Relaxed structures: I41/amd Sn(100) on P6/mmm VB2(10-11)

4 cells of Sn(100) on 6 of VB2(10-11), with [012] along [1-543]; the film is strained by −0.2% and −4.2% in the plane and +2.2% along its normal. The learned potential PET-MAD placed the film on the substrate, for up to three pairs of terminations. DFT then relaxed up to 6 Å on each side of the interface, with the rest of the substrate held and the rest of the film rigid, and the same atoms of each slab alone.

The interface (B72Sn32V36), relaxed in r2SCAN+rVV10:
140
Lattice="-7.464 3.9666 0 -2.9856 -7.9332 0 0 0 35.84" pbc="T T F"
B -2.985 -6.72 7.077
B -7.463 -2.754 7.077
B -4.477 -2.754 7.077
B -1.492 -2.754 7.077
B -5.97 1.213 7.077
B -2.985 1.213 7.077
B -4.478 -6.083 7.502
V -8.957 -4.371 7.499
V -5.971 -4.371 7.499
V -2.986 -4.371 7.499
B -8.957 -2.117 7.502
B -5.971 -2.117 7.502
B -2.985 -2.117 7.502
V -7.464 -0.404 7.499
V -4.479 -0.404 7.499
V -1.493 -0.404 7.499
B -7.464 1.85 7.502
B -4.478 1.85 7.502
B -7.464 -5.028 9
B -4.478 -5.028 9
B -8.956 -1.061 9
B -5.971 -1.061 9
B -2.985 -1.061 9
B -7.464 2.906 9
V -2.985 -6.725 9.372
V -7.463 -2.759 9.372
V -4.478 -2.759 9.372
V -1.492 -2.759 9.372
V -5.97 1.208 9.372
V -2.985 1.208 9.372
B -8.957 -4.462 9.662
B -5.971 -4.462 9.662
B -2.985 -4.462 9.662
B -7.464 -0.495 9.662
B -4.478 -0.495 9.662
B -1.493 -0.495 9.662
B -8.957 -3.344 10.974
B -5.972 -3.344 10.974
B -2.986 -3.344 10.974
B -7.464 0.622 10.974
B -4.479 0.622 10.974
B -1.493 0.622 10.974
V -7.464 -5.056 11.296
V -4.478 -5.056 11.296
V -8.957 -1.09 11.296
V -5.971 -1.09 11.296
V -2.986 -1.09 11.296
V -7.464 2.877 11.296
B -2.986 -6.759 11.623
B -7.464 -2.792 11.623
B -4.478 -2.792 11.623
B -1.493 -2.792 11.623
B -5.971 1.175 11.623
B -2.986 1.175 11.623
B -5.971 -5.635 12.93
B -2.986 -5.635 12.93
B -7.464 -1.668 12.93
B -4.478 -1.668 12.93
B -1.493 -1.668 12.93
B -5.971 2.298 12.93
V -8.958 -3.369 13.246
V -5.973 -3.367 13.244
V -2.986 -3.367 13.246
V -7.466 0.599 13.248
V -4.48 0.598 13.248
V -1.494 0.597 13.247
B -7.465 -5.076 13.581
B -4.479 -5.075 13.579
B -8.957 -1.108 13.58
B -5.972 -1.108 13.581
B -2.985 -1.11 13.583
B -7.464 2.857 13.583
B -2.983 -7.916 14.89
B -1.492 -3.95 14.889
B -7.464 -3.95 14.889
B -4.478 -3.949 14.885
B -5.971 0.016 14.893
B -2.985 0.018 14.892
V -5.968 -5.652 15.198
V -2.983 -5.653 15.195
V -7.467 -1.684 15.196
V -4.478 -1.681 15.197
V -1.494 -1.683 15.208
V -5.972 2.28 15.208
B -8.956 -3.388 15.564
B -5.974 -3.384 15.556
B -2.988 -3.386 15.557
B -7.467 0.579 15.565
B -4.48 0.58 15.564
B -1.491 0.577 15.563
B -4.473 -6.257 16.956
B -8.954 -2.297 16.966
B -5.969 -2.301 16.966
B -2.985 -2.299 16.961
B -7.463 1.674 16.964
B -4.475 1.681 16.962
V -7.45 -3.993 17.076
V -4.471 -4.002 17.068
V -8.961 -0.042 17.082
V -5.971 -0.033 17.083
V -2.985 -0.027 17.079
V -7.463 3.942 17.081
B -5.968 -5.678 17.509
B -2.99 -5.691 17.517
B -7.468 -1.719 17.503
B -4.482 -1.715 17.485
B -1.496 -1.721 17.506
B -5.971 2.258 17.521
Sn -3.429 -4.105 19.666
Sn -7.809 -0.42 19.698
Sn -6.967 -3.294 19.824
Sn -1.568 -1.216 19.812
Sn -4.66 -1.025 19.78
Sn -5.801 -6.334 19.876
Sn -10.03 -2.981 19.881
Sn -5.861 1.857 19.885
Sn -3.746 -3.87 22.825
Sn -2.651 -6.847 22.908
Sn -6.832 -3.592 22.854
Sn -1.643 -1.637 22.916
Sn -4.885 -0.918 22.907
Sn -7.98 -0.608 22.863
Sn -2.764 1.363 22.919
Sn -6.026 2.076 22.935
Sn -5.832 -6.327 25.914
Sn -3.682 -4.116 25.916
Sn -6.952 -3.352 25.914
Sn -10.026 -3.124 25.916
Sn -1.727 -1.369 25.914
Sn -4.802 -1.141 25.916
Sn -8.072 -0.377 25.914
Sn -5.921 1.834 25.916
Sn -2.655 -6.831 28.893
Sn -3.774 -3.856 28.893
Sn -6.859 -3.601 28.891
Sn -1.634 -1.618 28.891
Sn -4.894 -0.881 28.893
Sn -7.979 -0.626 28.891
Sn -2.754 1.357 28.891
Sn -6.013 2.094 28.893

The strained slab of I41/amd Sn(100) alone (Sn32), relaxed in r2SCAN+rVV10:
32
Lattice="-7.464 3.9666 0 -2.9856 -7.9332 0 0 0 22.4" pbc="T T F"
Sn -2.611 -6.934 6.683
Sn -3.731 -3.958 6.683
Sn -6.891 -3.499 6.686
Sn -1.666 -1.516 6.685
Sn -4.85 -0.984 6.683
Sn -8.01 -0.524 6.686
Sn -2.786 1.459 6.686
Sn -5.969 1.993 6.683
Sn -2.635 -6.875 9.68
Sn -3.755 -3.9 9.68
Sn -6.866 -3.564 9.681
Sn -1.641 -1.58 9.68
Sn -4.874 -0.925 9.68
Sn -7.985 -0.589 9.68
Sn -2.76 1.395 9.68
Sn -5.994 2.051 9.68
Sn -5.823 -6.324 12.69
Sn -3.672 -4.113 12.692
Sn -6.943 -3.349 12.69
Sn -10.017 -3.121 12.692
Sn -1.718 -1.366 12.69
Sn -4.792 -1.138 12.692
Sn -8.062 -0.374 12.69
Sn -5.912 1.837 12.692
Sn -2.645 -6.828 15.668
Sn -3.765 -3.853 15.668
Sn -6.85 -3.598 15.666
Sn -1.625 -1.615 15.666
Sn -4.884 -0.878 15.668
Sn -7.969 -0.623 15.666
Sn -2.744 1.36 15.666
Sn -6.004 2.097 15.668
